Relaxed crystal structures

Ag3Fe(CN)6 (P-31m), relaxed in r2SCAN:
{"group": "P-31m", "cell": {"a": 6.636, "c": 7.533}, "sites": [["Ag", "3f", 0.5, 0, 0], ["Fe", "1b", 0, 0, 0.5], ["C", "6k", 0.2247, 0, 0.3431], ["N", "6k", 0.3472, 0, 0.2334]]}

Cu2Fe(CN)4 (C2/m), relaxed in r2SCAN:
{"group": "C2/m", "cell": {"a": 15.065, "b": 3.267, "c": 6.719, "beta": 80.66}, "sites": [["Fe", "2b", 0, 0.5, 0], ["N", "4i", 0.0607, 0, 0.1515], ["C", "4i", 0.1121, 0, 0.265], ["Cu", "4i", 0.1973, 0, 0.4376], ["C", "4i", 0.3279, 0, 0.3438], ["N", "4i", 0.3925, 0, 0.2205]]}

FeAu2(CN)4 (C2/m), relaxed in r2SCAN:
{"group": "C2/m", "cell": {"a": 17.44, "b": 3.32, "c": 6.171, "beta": 94.53}, "sites": [["Fe", "2b", 0, 0.5, 0], ["N", "4i", 0.066, 0, 0.1667], ["C", "4i", 0.1309, 0, 0.2297], ["Au", "4i", 0.2438, 0, 0.2753], ["C", "4i", 0.3566, 0, 0.2622], ["N", "4i", 0.4203, 0, 0.2213]]}

Cu3Fe(CN)4 (Cm), relaxed in r2SCAN:
{"group": "Cm", "cell": {"a": 9.371, "b": 6.158, "c": 6.229, "beta": 90.61}, "sites": [["Cu", "2a", 0, 0, 0], ["Cu", "4b", 0.0933, 0.2541, 0.3047], ["Fe", "2a", 0.495, 0, 0.9942], ["C", "2a", 0.1871, 0, 0.1519], ["C", "2a", 0.6866, 0, 0.1329], ["C", "4b", 0.0167, 0.2521, 0.7741], ["N", "2a", 0.3115, 0, 0.1162], ["N", "2a", 0.8116, 0, 0.1048], ["N", "4b", 0.0419, 0.247, 0.5906]]}

CuCN (R3m), relaxed in r2SCAN:
{"group": "R3m", "cell": {"a": 3.169, "c": 12.244}, "sites": [["Cu", "3a", 0, 0, 0], ["N", "3a", 0, 0, 0.1527], ["C", "3a", 0, 0, 0.2488]]}

FeAu(CN)2 (R3m), relaxed in r2SCAN:
{"group": "R3m", "cell": {"a": 3.262, "c": 27.382}, "sites": [["Fe", "3a", 0, 0, 0], ["N", "3a", 0, 0, 0.0702], ["C", "3a", 0, 0, 0.1126], ["Au", "3a", 0, 0, 0.183], ["N", "3a", 0, 0, 0.2552], ["C", "3a", 0, 0, 0.2991]]}

CuFe(CN)2 (R3m), relaxed in r2SCAN:
{"group": "R3m", "cell": {"a": 3.211, "c": 26.58}, "sites": [["Fe", "3a", 0, 0, 0], ["C", "3a", 0, 0, 0.0738], ["N", "3a", 0, 0, 0.1175], ["Cu", "3a", 0, 0, 0.1846], ["N", "3a", 0, 0, 0.2511], ["C", "3a", 0, 0, 0.2962]]}

Fe(CN)2 (C2/m), relaxed in r2SCAN:
{"group": "C2/m", "cell": {"a": 7.695, "b": 3.2, "c": 5.697, "beta": 102.17}, "sites": [["Fe", "2b", 0, 0.5, 0], ["C", "4i", 0.1769, 0, 0.1884], ["N", "4i", 0.3324, 0, 0.2358]]}

FeAu(CN)3 (P21/m), relaxed in r2SCAN:
{"group": "P2_1/m", "cell": {"a": 12.574, "b": 3.277, "c": 6.141, "beta": 96.2}, "sites": [["Fe", "2e", 0.3486, 0.75, 0.0164], ["N", "2e", 0.7453, 0.75, 0.1572], ["C", "2e", 0.836, 0.75, 0.222], ["Au", "2e", 0.9932, 0.75, 0.2736], ["C", "2e", 0.1501, 0.75, 0.2695], ["N", "2e", 0.2387, 0.75, 0.2339], ["C", "2e", 0.4503, 0.25, 0.1773], ["N", "2e", 0.5436, 0.25, 0.2096]]}

CuFe(CN)3 (P-1), relaxed in r2SCAN:
{"group": "P-1", "cell": {"a": 3.619, "b": 8.371, "c": 8.463, "alpha": 85.47, "beta": 85.58, "gamma": 86.01}, "sites": [["Cu", "2i", 0.2248, 0.2606, 0.2478], ["Fe", "2i", 0.4585, 0.1794, 0.8155], ["C", "2i", 0.2356, 0.4845, 0.1959], ["C", "2i", 0.2527, 0.2065, 0.4655], ["C", "2i", 0.2825, 0.0442, 0.1481], ["N", "2i", 0.2479, 0.1519, 0.0466], ["N", "2i", 0.2865, 0.6207, 0.1781], ["N", "2i", 0.2893, 0.1853, 0.601]]}

FeAu(CN)3 (P-1), relaxed in r2SCAN:
{"group": "P-1", "cell": {"a": 3.664, "b": 8.141, "c": 9.559, "alpha": 91.62, "beta": 97.51, "gamma": 99.99}, "sites": [["Fe", "2i", 0.1026, 0.1578, 0.3468], ["Au", "2i", 0.3922, 0.663, 0.1082], ["C", "2i", 0.1066, 0.8459, 0.4645], ["C", "2i", 0.3148, 0.7977, 0.9431], ["C", "2i", 0.4052, 0.5009, 0.2565], ["N", "2i", 0.18, 0.9196, 0.3654], ["N", "2i", 0.2342, 0.8565, 0.8366], ["N", "2i", 0.3729, 0.3877, 0.328]]}

FeAu(CN)3 (Aem2), relaxed in r2SCAN:
{"group": "Aem2", "cell": {"a": 5.191, "b": 14.278, "c": 7.919}, "sites": [["Au", "4a", 0, 0, 0], ["Fe", "4c", 0.6962, 0.25, 0.0013], ["C", "8d", 0.2901, 0.0886, -0.0003], ["N", "8d", 0.4582, 0.1422, -0.0006], ["C", "4c", 0.9309, 0.25, 0.1973], ["N", "4c", 0.0803, 0.25, 0.3074]]}

FeAu(CN)3 (Cm), relaxed in r2SCAN:
{"group": "Cm", "cell": {"a": 6.39, "b": 10.007, "c": 4.948, "beta": 93.82}, "sites": [["Fe", "2a", 0, 0, 0], ["Au", "2a", 0.4744, 0, 0.9917], ["C", "2a", 0.9975, 0, 0.6187], ["C", "4b", 0.478, 0.1963, 0.9928], ["N", "2a", 0.0012, 0, 0.3842], ["N", "4b", 0.4835, 0.3119, 0.9949]]}
